Relaxed point defects in Sc2GeS4 (Pnma)

Each is one defect in a periodic cell, named by the atoms that it adds and removes. Nearby atoms may have rearranged, and its site needn't be the most stable one. Unless it was free, the lattice is the bulk crystal's, which may come from another functional.

Mn in place of one Sc atom (Ge12MnS48Sc23, atomic moments summing to 3.9 μB), relaxed in HSE06:
84
Lattice="0 -11.1556 0 -11.8687 0 0 0 0 -13.4515" pbc="T T T"
S -4.483 -8.367 -12.994
S -4.482 -4.651 -12.993
S -4.485 -0.935 -12.994
S -0.964 -0.923 -12.453
S -0.963 -8.372 -12.448
S -0.966 -4.646 -12.436
Sc -6.914 -8.368 -12.296
Sc -6.912 -4.648 -12.303
Sc -6.914 -0.927 -12.297
Sc -10.912 -10.236 -11.864
Sc -10.922 -6.51 -11.879
Sc -10.922 -2.797 -11.884
Ge -2.314 -10.208 -11.157
S -9.358 -8.368 -11.229
S -9.353 -4.651 -11.228
S -9.355 -0.944 -11.229
Ge -2.306 -6.494 -11.122
Ge -2.303 -2.761 -11.12
S -6.373 -10.224 -10.485
S -6.371 -6.506 -10.488
S -6.369 -2.787 -10.489
S -0.438 -10.223 -9.695
S -0.413 -6.53 -9.683
S -0.411 -2.762 -9.683
Ge -8.242 -2.777 -9.056
Ge -8.246 -10.216 -9.016
S -3.436 -8.364 -8.986
Ge -8.241 -6.485 -9.05
S -3.418 -4.652 -8.96
S -3.43 -0.948 -8.982
Sc -4.985 -10.238 -8.327
Sc -4.99 -6.509 -8.324
Sc -4.99 -2.798 -8.323
Sc -1.018 -8.403 -7.87
Sc -0.963 -4.649 -7.902
Sc -1.013 -0.893 -7.869
S -6.909 -8.37 -7.732
S -6.913 -4.644 -7.74
S -6.913 -0.924 -7.729
S -10.414 -4.654 -7.168
S -10.467 -8.548 -7.039
S -10.464 -0.756 -7.042
S -1.589 -10.225 -6.28
S -1.438 -6.509 -6.286
S -1.441 -2.789 -6.289
S -4.983 -10.231 -5.713
S -4.967 -6.509 -5.716
S -4.965 -2.801 -5.717
Sc -10.89 -6.536 -5.559
Sc -10.893 -2.766 -5.564
Mn -11.076 -10.229 -5.482
Sc -6.879 -8.386 -5.107
Sc -6.881 -4.645 -5.121
Sc -6.874 -0.907 -5.109
S -8.45 -6.517 -4.497
S -8.456 -2.774 -4.493
S -8.414 -10.229 -4.376
Ge -3.603 -8.37 -4.419
Ge -3.615 -4.657 -4.43
Ge -3.602 -0.933 -4.423
S -11.412 -8.441 -3.817
S -11.436 -4.651 -3.779
S -11.413 -0.863 -3.821
S -5.48 -8.365 -2.959
S -5.49 -4.651 -2.969
S -5.477 -0.938 -2.959
Ge -9.483 -8.444 -2.387
Ge -9.473 -0.869 -2.409
Ge -9.567 -4.661 -2.312
S -2.503 -10.226 -2.243
S -2.498 -6.521 -2.245
S -2.497 -2.774 -2.245
Sc -0.922 -8.378 -1.614
Sc -0.941 -4.647 -1.6
Sc -0.917 -0.916 -1.613
Sc -4.938 -10.229 -1.159
Sc -4.936 -6.509 -1.161
Sc -4.938 -2.794 -1.16
S -10.909 -2.791 -1.053
S -10.869 -10.227 -1.032
S -10.911 -6.52 -1.048
S -7.37 -10.225 -0.463
S -7.367 -6.509 -0.458
S -7.371 -2.788 -0.456

Mn in place of one Sc atom (Ge12MnS48Sc23, charge -1, atomic moments summing to 4.6 μB), loosely relaxed in HSE06:
84
Lattice="0 -11.1556 0 -11.8687 0 0 0 0 -13.4515" pbc="T T T"
S -4.487 -8.367 -12.989
S -4.486 -4.651 -12.99
S -4.487 -0.934 -12.989
S -0.96 -8.372 -12.45
S -0.963 -0.926 -12.459
S -1.001 -4.641 -12.428
Sc -6.917 -8.367 -12.276
Sc -6.913 -4.649 -12.28
Sc -6.915 -0.927 -12.279
Sc -10.913 -10.237 -11.869
Sc -10.939 -6.502 -11.854
Sc -10.938 -2.796 -11.856
Ge -2.296 -10.194 -11.167
S -9.367 -8.363 -11.221
S -9.359 -4.649 -11.213
S -9.357 -0.946 -11.217
Ge -2.334 -6.468 -11.124
Ge -2.328 -2.757 -11.132
S -6.384 -10.225 -10.469
S -6.386 -6.507 -10.471
S -6.384 -2.787 -10.473
S -0.431 -10.22 -9.704
S -0.451 -6.504 -9.692
S -0.449 -2.785 -9.693
Ge -8.263 -10.215 -8.987
S -3.426 -8.364 -8.974
Ge -8.281 -6.497 -9.025
S -3.431 -4.66 -8.962
Ge -8.277 -2.769 -9.024
S -3.43 -0.953 -8.964
Sc -4.969 -10.236 -8.325
Sc -4.994 -6.526 -8.317
Sc -4.993 -2.795 -8.317
Sc -0.956 -8.381 -7.868
Sc -0.977 -4.648 -7.883
Sc -0.959 -0.915 -7.869
S -6.905 -8.374 -7.723
S -6.908 -4.649 -7.732
S -6.906 -0.921 -7.725
S -10.413 -8.36 -7.208
S -10.422 -4.654 -7.187
S -10.418 -0.941 -7.206
S -1.564 -10.226 -6.322
S -1.444 -6.503 -6.271
S -1.449 -2.794 -6.275
S -4.973 -10.231 -5.705
S -4.959 -6.511 -5.706
S -4.958 -2.798 -5.708
Mn -11.016 -10.227 -5.649
Sc -10.873 -6.541 -5.586
Sc -10.88 -2.764 -5.59
Sc -6.875 -8.386 -5.11
Sc -6.875 -4.645 -5.119
Sc -6.869 -0.91 -5.112
S -8.433 -6.521 -4.51
S -8.441 -2.771 -4.502
S -8.44 -10.231 -4.42
Ge -3.587 -8.361 -4.404
Ge -3.604 -4.646 -4.413
Ge -3.586 -0.916 -4.4
S -11.421 -8.392 -3.781
S -11.425 -4.654 -3.769
S -11.42 -0.919 -3.784
S -5.477 -8.368 -2.955
S -5.489 -4.65 -2.959
S -5.477 -0.934 -2.954
Ge -9.508 -8.444 -2.429
Ge -9.498 -0.889 -2.446
Ge -9.596 -4.665 -2.259
S -2.5 -10.231 -2.234
S -2.512 -6.52 -2.242
S -2.511 -2.782 -2.237
Sc -0.896 -8.365 -1.63
Sc -0.936 -4.651 -1.598
Sc -0.892 -0.935 -1.631
Sc -4.939 -10.229 -1.152
Sc -4.945 -6.51 -1.155
Sc -4.947 -2.793 -1.152
S -10.87 -10.229 -1.032
S -10.919 -6.487 -0.995
S -10.908 -2.829 -1.001
S -7.364 -10.223 -0.442
S -7.367 -6.507 -0.44
S -7.37 -2.792 -0.437

Mn in place of one Sc atom (Ge12MnS48Sc23, charge +2, atomic moments summing to 2.4 μB), relaxed in HSE06:
84
Lattice="0 -11.1556 0 -11.8687 0 0 0 0 -13.4515" pbc="T T T"
S -4.484 -8.37 -13.013
S -4.471 -4.654 -13.019
S -4.483 -0.935 -13.013
S -0.958 -8.365 -12.456
S -0.957 -0.92 -12.46
S -0.952 -4.644 -12.443
Sc -6.915 -8.366 -12.298
Sc -6.9 -4.65 -12.301
Sc -6.914 -0.932 -12.3
Sc -10.904 -10.227 -11.853
Sc -10.899 -6.512 -11.874
Sc -10.901 -2.78 -11.881
Ge -2.307 -10.19 -11.169
S -9.336 -8.366 -11.191
S -9.325 -4.643 -11.189
S -9.332 -0.933 -11.187
Ge -2.284 -6.479 -11.15
Ge -2.285 -2.745 -11.149
S -6.356 -10.225 -10.496
S -6.334 -6.508 -10.494
S -6.338 -2.788 -10.495
S -0.434 -10.221 -9.698
S -0.395 -6.515 -9.689
S -0.395 -2.77 -9.69
Ge -8.2 -6.465 -9.082
Ge -8.21 -2.79 -9.092
Ge -8.207 -10.21 -9.036
S -3.407 -4.651 -8.965
S -3.402 -8.393 -8.91
S -3.401 -0.917 -8.915
Sc -4.992 -10.234 -8.335
Sc -4.955 -6.51 -8.329
Sc -4.959 -2.795 -8.328
Sc -0.972 -8.36 -7.91
Sc -0.958 -4.646 -7.902
Sc -0.973 -0.933 -7.911
S -6.931 -8.37 -7.735
S -6.903 -4.642 -7.747
S -6.935 -0.915 -7.735
S -10.408 -4.651 -7.156
S -10.454 -8.555 -7.026
S -10.455 -0.745 -7.028
S -1.43 -6.516 -6.295
S -1.432 -2.778 -6.296
S -1.295 -10.223 -6.19
S -4.968 -10.24 -5.725
S -4.993 -6.527 -5.719
S -4.994 -2.799 -5.718
Mn -10.938 -10.227 -5.457
Sc -10.897 -6.514 -5.533
Sc -10.9 -2.789 -5.536
Sc -6.918 -8.379 -5.122
Sc -6.915 -4.651 -5.118
Sc -6.914 -0.922 -5.126
S -8.558 -10.235 -4.506
S -8.463 -6.523 -4.484
S -8.466 -2.775 -4.478
Ge -3.664 -8.361 -4.383
Ge -3.651 -4.669 -4.395
Ge -3.666 -0.97 -4.386
S -11.416 -8.439 -3.811
S -11.451 -4.652 -3.771
S -11.414 -0.863 -3.816
S -5.539 -8.374 -2.964
S -5.523 -4.653 -2.968
S -5.539 -0.933 -2.963
Ge -9.504 -0.898 -2.368
S -2.536 -10.235 -2.277
Ge -9.525 -8.412 -2.334
S -2.536 -6.528 -2.295
Ge -9.573 -4.657 -2.297
S -2.535 -2.78 -2.292
Sc -0.949 -8.392 -1.621
Sc -0.972 -4.653 -1.614
Sc -0.942 -0.918 -1.622
Sc -4.955 -10.231 -1.166
Sc -4.958 -6.513 -1.17
Sc -4.958 -2.794 -1.169
S -10.928 -2.792 -1.051
S -10.899 -10.229 -1.023
S -10.927 -6.524 -1.046
S -7.389 -10.226 -0.452
S -7.388 -6.506 -0.449
S -7.389 -2.794 -0.447

Mn in place of one Sc atom (Ge12MnS48Sc23, charge -2, atomic moments summing to 4.1 μB), relaxed in HSE06:
84
Lattice="0 -11.1556 0 -11.8687 0 0 0 0 -13.4515" pbc="T T T"
S -4.497 -8.368 -12.973
S -4.493 -4.654 -12.979
S -4.494 -0.936 -12.977
S -0.969 -8.401 -12.464
S -1.039 -4.646 -12.405
S -0.987 -0.931 -12.449
Sc -6.933 -8.365 -12.284
Sc -6.925 -4.647 -12.283
Sc -6.928 -0.927 -12.281
Sc -10.949 -10.234 -11.906
Sc -11.012 -6.518 -11.875
Sc -10.987 -2.799 -11.857
S -9.389 -8.357 -11.264
S -9.38 -0.951 -11.266
Ge -2.307 -10.132 -11.154
S -9.389 -4.676 -11.25
Ge -2.369 -2.692 -11.099
Ge -2.423 -6.348 -11.026
S -6.4 -10.215 -10.483
S -6.41 -6.494 -10.487
S -6.404 -2.777 -10.481
S -0.443 -10.218 -9.703
S -0.488 -6.496 -9.678
S -0.481 -2.784 -9.678
Ge -8.353 -6.378 -9.12
Ge -8.284 -10.144 -9.019
Ge -8.301 -2.679 -9.039
S -3.459 -8.35 -8.93
S -3.447 -4.677 -8.942
S -3.449 -0.965 -8.932
Sc -5.005 -10.234 -8.307
Sc -5.066 -6.53 -8.284
Sc -5.041 -2.8 -8.299
Sc -0.98 -8.388 -7.873
Sc -0.988 -4.653 -7.865
Sc -0.976 -0.914 -7.868
S -6.917 -8.397 -7.725
S -6.936 -4.644 -7.734
S -6.927 -0.923 -7.724
S -10.428 -8.352 -7.241
S -10.429 -4.658 -7.19
S -10.426 -0.957 -7.228
S -1.54 -10.227 -6.306
S -1.438 -6.513 -6.257
S -1.438 -2.791 -6.259
S -4.933 -10.262 -5.699
Mn -10.985 -10.23 -5.687
S -4.938 -6.523 -5.695
S -4.939 -2.822 -5.703
Sc -10.868 -6.547 -5.594
Sc -10.865 -2.769 -5.587
Sc -6.788 -8.422 -5.148
Sc -6.839 -4.673 -5.133
Sc -6.804 -0.943 -5.126
S -8.41 -2.788 -4.562
S -8.425 -10.245 -4.459
S -8.413 -6.587 -4.541
Ge -3.586 -4.593 -4.377
Ge -3.535 -8.31 -4.323
Ge -3.539 -0.845 -4.337
S -11.385 -8.403 -3.807
S -11.413 -4.665 -3.77
S -11.398 -0.929 -3.793
S -5.457 -8.376 -2.935
S -5.477 -4.654 -2.943
S -5.456 -0.933 -2.934
Ge -9.39 -8.416 -2.596
Ge -9.452 -0.843 -2.508
S -2.472 -10.267 -2.192
S -2.483 -6.582 -2.194
Ge -9.605 -4.666 -2.235
S -2.494 -2.81 -2.187
Sc -0.817 -8.419 -1.609
Sc -0.917 -4.685 -1.574
Sc -0.841 -0.969 -1.605
Sc -4.926 -10.232 -1.138
Sc -4.931 -6.518 -1.146
Sc -4.936 -2.795 -1.145
S -10.847 -10.276 -1.05
S -10.91 -6.488 -0.999
S -10.908 -2.869 -0.984
S -7.358 -10.225 -0.45
S -7.36 -6.505 -0.45
S -7.363 -2.792 -0.444

Mn in place of one Sc atom (Ge12MnS48Sc23, charge +4, atomic moments summing to 2.4 μB), relaxed in HSE06:
84
Lattice="0 -11.1556 0 -11.8687 0 0 0 0 -13.4515" pbc="T T T"
S -4.476 -8.374 -13.024
S -4.459 -4.656 -13.034
S -4.475 -0.936 -13.025
S -0.933 -8.375 -12.466
S -0.922 -4.657 -12.456
S -0.93 -0.93 -12.472
Sc -6.906 -8.361 -12.301
Sc -6.886 -4.648 -12.303
Sc -6.905 -0.928 -12.304
Sc -10.859 -2.783 -11.852
Sc -10.863 -10.23 -11.824
Sc -10.858 -6.516 -11.841
Ge -2.263 -10.215 -11.168
Ge -2.241 -6.503 -11.157
Ge -2.237 -2.77 -11.156
S -9.304 -8.368 -11.14
S -9.288 -4.647 -11.138
S -9.298 -0.938 -11.133
S -6.33 -10.219 -10.501
S -6.302 -6.503 -10.5
S -6.302 -2.781 -10.503
S -0.406 -10.223 -9.693
S -0.37 -6.518 -9.688
S -0.366 -2.774 -9.69
Ge -8.156 -6.413 -9.093
Ge -8.159 -2.757 -9.102
Ge -8.155 -10.174 -9.035
S -3.379 -8.386 -8.954
S -3.376 -4.649 -9.006
S -3.381 -0.914 -8.957
Sc -4.954 -10.227 -8.357
Sc -4.915 -6.502 -8.35
Sc -4.916 -2.797 -8.349
Sc -0.962 -8.364 -7.903
Sc -0.951 -4.649 -7.902
Sc -0.968 -0.934 -7.908
S -6.923 -8.357 -7.731
S -6.892 -4.628 -7.74
S -6.931 -0.897 -7.735
S -10.396 -4.65 -7.149
S -10.439 -8.559 -7.015
S -10.444 -0.738 -7.019
S -1.435 -6.518 -6.293
S -1.439 -2.781 -6.297
S -1.306 -10.227 -6.188
S -4.984 -10.253 -5.739
S -5.013 -6.542 -5.73
S -5.016 -2.807 -5.732
Mn -10.948 -10.226 -5.451
Sc -10.902 -6.514 -5.534
Sc -10.908 -2.788 -5.538
Sc -6.963 -8.383 -5.106
Sc -6.956 -4.654 -5.1
Sc -6.954 -0.932 -5.113
S -8.598 -10.245 -4.456
Ge -3.718 -8.406 -4.394
S -8.489 -6.525 -4.425
Ge -3.698 -4.716 -4.405
S -8.495 -2.779 -4.419
Ge -3.713 -1.009 -4.398
S -11.445 -8.433 -3.806
S -11.475 -4.649 -3.767
S -11.442 -0.861 -3.815
S -5.572 -8.38 -2.967
S -5.55 -4.657 -2.971
S -5.569 -0.935 -2.969
Ge -9.556 -0.873 -2.368
S -2.558 -10.233 -2.32
Ge -9.594 -8.379 -2.314
S -2.565 -6.521 -2.34
Ge -9.625 -4.629 -2.289
S -2.559 -2.778 -2.334
Sc -0.996 -8.384 -1.64
Sc -1.016 -4.649 -1.634
Sc -0.984 -0.919 -1.642
Sc -4.966 -10.234 -1.168
Sc -4.969 -6.516 -1.172
Sc -4.968 -2.795 -1.172
S -10.907 -10.216 -1.015
S -10.922 -6.519 -1.033
S -10.928 -2.785 -1.04
S -7.404 -10.222 -0.45
S -7.402 -6.501 -0.444
S -7.401 -2.791 -0.442

Cr in place of one Ge atom (CrGe11S48Sc24, charge +4), relaxed in r2SCAN:
84
Lattice="0 -11.1556 0 -11.8687 0 0 0 0 -13.4515" pbc="T T T"
S -4.518 -8.416 -12.86
S -4.488 -0.967 -12.879
S -4.525 -4.673 -12.847
S -0.988 -8.338 -12.486
S -0.993 -4.653 -12.518
S -0.993 -0.904 -12.511
Sc -6.934 -0.951 -12.267
Sc -6.994 -8.438 -12.226
Sc -6.961 -4.693 -12.162
Sc -11.13 -2.811 -11.968
Sc -11.069 -10.17 -11.92
Sc -11.072 -6.515 -11.907
S -9.448 -8.348 -11.202
S -9.487 -0.969 -11.156
Ge -2.535 -6.035 -11.068
Ge -2.597 -2.231 -11.142
Ge -2.533 -9.728 -11.034
S -9.425 -4.604 -10.965
S -6.476 -6.64 -10.452
S -6.666 -2.665 -10.333
S -6.933 -10.559 -10.182
S -0.559 -2.68 -9.774
S -0.506 -10.115 -9.733
S -0.54 -6.398 -9.729
Cr -8.328 -1.171 -9.22
Ge -8.493 -7.163 -9.141
S -3.502 -0.929 -9.071
S -3.476 -8.416 -8.988
S -3.513 -4.654 -9.034
Ge -8.809 -3.664 -8.863
Sc -5.208 -10.222 -8.294
Sc -5.12 -6.562 -8.313
Sc -5.127 -2.807 -8.28
Sc -1.126 -0.845 -8.085
Sc -1.1 -4.543 -8.008
Sc -0.985 -8.28 -7.932
S -10.004 -0.987 -7.795
S -6.884 -8.357 -7.67
S -6.986 -4.646 -7.721
S -6.81 -0.986 -7.53
S -10.388 -4.522 -7.386
S -10.387 -8.277 -7.267
S -1.309 -2.64 -6.353
S -1.274 -10.225 -6.341
S -1.368 -6.366 -6.318
S -4.872 -10.233 -5.674
S -4.922 -6.459 -5.704
S -4.856 -2.852 -5.663
Sc -10.773 -10.037 -5.568
Sc -10.821 -6.463 -5.601
Sc -10.802 -2.695 -5.597
Sc -6.693 -8.367 -5.122
Sc -6.755 -4.655 -5.104
Sc -6.664 -0.932 -4.98
S -8.368 -10.239 -4.519
S -8.397 -6.512 -4.493
S -8.397 -2.771 -4.527
Ge -3.564 -4.919 -4.288
Ge -3.444 -8.698 -4.187
Ge -3.401 -1.26 -4.185
S -11.31 -4.528 -3.902
S -11.295 -0.812 -3.908
S -11.311 -8.259 -3.839
S -5.416 -8.408 -2.883
S -5.468 -4.708 -2.868
S -5.377 -0.987 -2.841
Ge -9.317 -7.911 -2.452
Ge -9.355 -4.218 -2.497
Ge -9.352 -0.497 -2.475
S -2.467 -10.182 -2.253
S -2.475 -6.47 -2.197
S -2.475 -2.74 -2.217
Sc -0.804 -4.619 -1.655
Sc -0.796 -8.313 -1.604
Sc -0.782 -0.887 -1.643
S -10.85 -10.203 -1.064
Sc -4.905 -10.24 -1.083
Sc -4.93 -6.551 -1.068
S -10.829 -6.455 -1.067
S -10.851 -2.755 -1.087
Sc -4.937 -2.847 -1.074
S -7.364 -10.268 -0.439
S -7.396 -6.543 -0.363
S -7.398 -2.86 -0.373

Cr in place of one Ge atom (CrGe11S48Sc24, charge +2, atomic moments summing to 2 μB), relaxed in r2SCAN:
84
Lattice="0 -11.1556 0 -11.8687 0 0 0 0 -13.4515" pbc="T T T"
S -4.459 -8.361 -13.054
S -4.466 -0.932 -13.058
S -4.504 -4.646 -13.012
S -0.889 -8.408 -12.436
Sc -6.886 -0.941 -12.353
S -0.948 -0.891 -12.409
Sc -6.878 -8.358 -12.349
Sc -6.937 -4.653 -12.337
S -0.946 -4.569 -12.337
Sc -10.925 -10.205 -11.798
Sc -11.091 -6.43 -11.821
Sc -10.945 -2.773 -11.777
Ge -2.254 -10.151 -11.243
S -9.385 -4.673 -11.23
Ge -2.357 -2.646 -11.03
S -9.252 -0.807 -10.965
S -9.234 -8.493 -10.914
Ge -2.598 -6.432 -10.744
S -6.243 -10.233 -10.634
S -6.424 -6.504 -10.543
S -6.421 -2.8 -10.546
S -0.47 -10.204 -9.659
S -0.51 -6.49 -9.604
S -0.457 -2.765 -9.614
Cr -8.166 -10.245 -9.379
Ge -8.384 -6.619 -9.179
Ge -8.312 -2.752 -9.084
S -3.452 -8.288 -8.952
S -3.461 -4.698 -8.976
S -3.429 -0.963 -8.965
Sc -4.996 -10.231 -8.434
Sc -5.075 -2.787 -8.401
Sc -5.154 -6.509 -8.339
S -7.094 -8.539 -7.914
S -7.086 -0.777 -7.91
Sc -0.995 -8.355 -7.837
Sc -1.014 -4.64 -7.803
Sc -0.995 -0.919 -7.844
S -6.898 -4.611 -7.732
S -10.432 -8.37 -7.162
S -10.457 -4.649 -7.158
S -10.427 -0.914 -7.165
S -1.48 -10.216 -6.228
S -1.463 -6.511 -6.185
S -1.465 -2.769 -6.198
S -4.999 -10.22 -5.821
S -5.058 -6.651 -5.812
S -5.05 -2.612 -5.845
Sc -10.909 -10.229 -5.529
Sc -10.878 -6.499 -5.521
Sc -10.878 -2.797 -5.531
Sc -6.965 -8.339 -5.214
Sc -6.743 -4.62 -5.154
Sc -6.973 -0.92 -5.204
Ge -3.753 -8.369 -4.601
Ge -3.764 -0.927 -4.619
S -8.413 -6.436 -4.492
S -8.413 -2.816 -4.518
S -8.481 -10.191 -4.437
Ge -3.109 -4.653 -3.88
S -11.381 -8.381 -3.735
S -11.408 -4.661 -3.705
S -11.399 -0.958 -3.735
S -5.516 -8.364 -3.032
S -5.348 -4.645 -3.003
S -5.513 -0.926 -3.037
Ge -9.429 -8.598 -2.367
Ge -9.462 -4.825 -2.341
Ge -9.504 -1.062 -2.272
S -2.464 -10.221 -2.191
S -2.459 -6.431 -2.198
S -2.468 -2.871 -2.193
Sc -0.867 -8.393 -1.59
Sc -0.896 -0.917 -1.601
Sc -0.774 -4.65 -1.427
Sc -4.927 -10.222 -1.23
Sc -4.952 -6.492 -1.194
Sc -4.962 -2.801 -1.195
S -10.813 -10.271 -0.985
S -10.852 -6.527 -0.937
S -10.844 -2.757 -0.928
S -7.376 -10.225 -0.499
S -7.393 -6.523 -0.503
S -7.397 -2.784 -0.5

Cr in place of one Ge atom (CrGe11S48Sc24, atomic moments summing to 3.4 μB), loosely relaxed in r2SCAN:
84
Lattice="0 -11.1556 0 -11.8687 0 0 0 0 -13.4515" pbc="T T T"
S -4.509 -8.417 -12.91
S -4.487 -4.695 -12.941
S -4.499 -0.974 -12.925
S -1.006 -8.289 -12.47
S -0.99 -4.615 -12.5
S -1.019 -0.882 -12.488
Sc -6.933 -4.712 -12.266
Sc -6.939 -0.982 -12.251
Sc -6.958 -8.456 -12.223
Sc -11.073 -10.151 -11.897
Sc -11.025 -6.444 -11.909
Sc -11.079 -2.752 -11.926
S -9.488 -0.887 -11.28
S -9.438 -8.31 -11.211
S -9.402 -4.58 -11.223
Ge -2.438 -6.112 -11.072
Ge -2.517 -2.345 -11.063
Ge -2.537 -9.795 -10.994
S -6.461 -6.595 -10.468
S -6.404 -2.886 -10.467
S -6.719 -10.395 -10.36
S -0.522 -10.115 -9.707
S -0.483 -6.413 -9.705
S -0.516 -2.694 -9.723
Ge -8.377 -3.301 -9.16
Ge -8.459 -7.021 -9.134
Cr -8.528 -0.42 -9.12
S -3.474 -8.406 -8.962
S -3.431 -4.664 -8.957
S -3.456 -0.923 -8.999
Sc -5.229 -10.242 -8.324
Sc -5.099 -6.511 -8.306
Sc -5.046 -2.82 -8.263
Sc -0.998 -0.85 -7.957
Sc -0.999 -8.296 -7.904
Sc -0.978 -4.572 -7.92
S -6.896 -8.316 -7.684
S -6.882 -4.625 -7.695
S -6.809 -0.99 -7.565
S -10.296 -0.842 -7.379
S -10.381 -4.593 -7.253
S -10.4 -8.296 -7.25
S -1.377 -10.18 -6.286
S -1.407 -6.431 -6.286
S -1.365 -2.69 -6.298
S -4.896 -10.207 -5.69
S -4.905 -6.495 -5.693
Sc -10.806 -10.154 -5.634
Sc -10.838 -6.447 -5.606
S -4.839 -2.826 -5.641
Sc -10.798 -2.729 -5.647
Sc -6.774 -8.347 -5.118
Sc -6.782 -4.633 -5.11
Sc -6.749 -0.893 -5.038
S -8.397 -10.203 -4.509
S -8.406 -6.481 -4.497
S -8.397 -2.765 -4.504
Ge -3.549 -4.851 -4.354
Ge -3.528 -8.603 -4.315
Ge -3.465 -1.181 -4.279
S -11.376 -8.327 -3.826
S -11.372 -4.579 -3.838
S -11.366 -0.882 -3.85
S -5.44 -8.415 -2.91
S -5.448 -4.703 -2.912
S -5.401 -0.98 -2.891
Ge -9.478 -8.316 -2.39
Ge -9.455 -4.614 -2.432
Ge -9.485 -0.89 -2.39
S -2.475 -10.19 -2.209
S -2.48 -6.483 -2.172
S -2.48 -2.751 -2.221
Sc -0.866 -8.333 -1.604
Sc -0.862 -4.635 -1.634
Sc -0.857 -0.898 -1.616
Sc -4.929 -10.262 -1.099
Sc -4.944 -6.558 -1.107
S -10.825 -6.482 -1.063
S -10.849 -2.758 -1.067
Sc -4.943 -2.842 -1.108
S -10.847 -10.198 -1.047
S -7.364 -10.286 -0.441
S -7.378 -6.588 -0.417
S -7.375 -2.846 -0.435

Cr in place of one Ge atom (CrGe11S48Sc24, charge -2, atomic moments summing to 3.4 μB), loosely relaxed in r2SCAN:
84
Lattice="0 -11.1556 0 -11.8687 0 0 0 0 -13.4515" pbc="T T T"
S -4.463 -8.366 -13.009
S -4.467 -0.942 -13.006
S -4.515 -4.657 -12.949
S -0.992 -8.344 -12.441
S -1.001 -4.629 -12.41
S -1.008 -0.919 -12.433
Sc -6.897 -8.409 -12.288
Sc -6.972 -4.663 -12.286
Sc -6.909 -0.916 -12.279
Sc -11.07 -10.216 -11.858
Sc -11.038 -6.461 -11.88
Sc -11.027 -2.762 -11.851
S -9.42 -4.632 -11.328
S -9.398 -8.37 -11.169
S -9.405 -0.886 -11.234
Ge -2.505 -9.788 -10.996
Ge -2.465 -6.109 -10.972
Ge -2.472 -2.366 -10.981
S -6.256 -10.238 -10.623
S -6.43 -6.538 -10.505
S -6.394 -2.806 -10.495
Cr -8.546 -10.261 -9.74
S -0.529 -10.157 -9.664
S -0.498 -6.452 -9.654
S -0.506 -2.725 -9.651
Ge -8.378 -6.804 -9.147
Ge -8.239 -2.784 -8.996
S -3.475 -8.407 -8.884
S -3.452 -4.695 -8.897
S -3.458 -0.944 -8.892
Sc -5.231 -10.262 -8.385
Sc -5.125 -6.548 -8.276
Sc -5.071 -2.804 -8.251
Sc -1.011 -8.344 -7.861
Sc -0.996 -4.625 -7.857
Sc -0.999 -0.901 -7.865
S -6.983 -8.371 -7.767
S -6.958 -0.991 -7.75
S -6.894 -4.632 -7.695
S -10.423 -8.367 -7.214
S -10.424 -4.646 -7.196
S -10.412 -0.911 -7.218
S -1.425 -10.207 -6.236
S -1.429 -6.489 -6.23
S -1.415 -2.764 -6.23
S -4.945 -10.236 -5.767
S -4.923 -6.582 -5.71
S -4.885 -2.739 -5.68
Sc -10.85 -10.227 -5.582
Sc -10.856 -6.505 -5.584
Sc -10.84 -2.785 -5.585
Sc -6.831 -8.353 -5.183
Sc -6.697 -4.633 -5.153
Sc -6.824 -0.942 -5.178
S -8.416 -10.219 -4.539
Ge -3.643 -8.363 -4.481
S -8.393 -6.459 -4.531
S -8.381 -2.82 -4.546
Ge -3.629 -0.919 -4.466
Ge -3.275 -4.626 -3.98
S -11.381 -8.393 -3.782
S -11.367 -4.677 -3.773
S -11.388 -0.961 -3.777
S -5.47 -8.373 -2.963
S -5.464 -0.942 -2.957
S -5.399 -4.657 -2.919
Ge -9.404 -4.87 -2.458
Ge -9.478 -8.568 -2.367
Ge -9.503 -1.095 -2.334
S -2.454 -6.472 -2.194
S -2.462 -2.895 -2.181
S -2.45 -10.259 -2.147
Sc -0.867 -8.412 -1.577
Sc -0.874 -0.966 -1.568
Sc -0.764 -4.695 -1.498
Sc -4.91 -10.237 -1.179
Sc -4.941 -6.51 -1.135
Sc -4.952 -2.804 -1.126
S -10.839 -10.271 -1.008
S -10.82 -6.577 -1.016
S -10.849 -2.796 -0.997
S -7.357 -10.239 -0.488
S -7.369 -6.54 -0.465
S -7.373 -2.79 -0.457
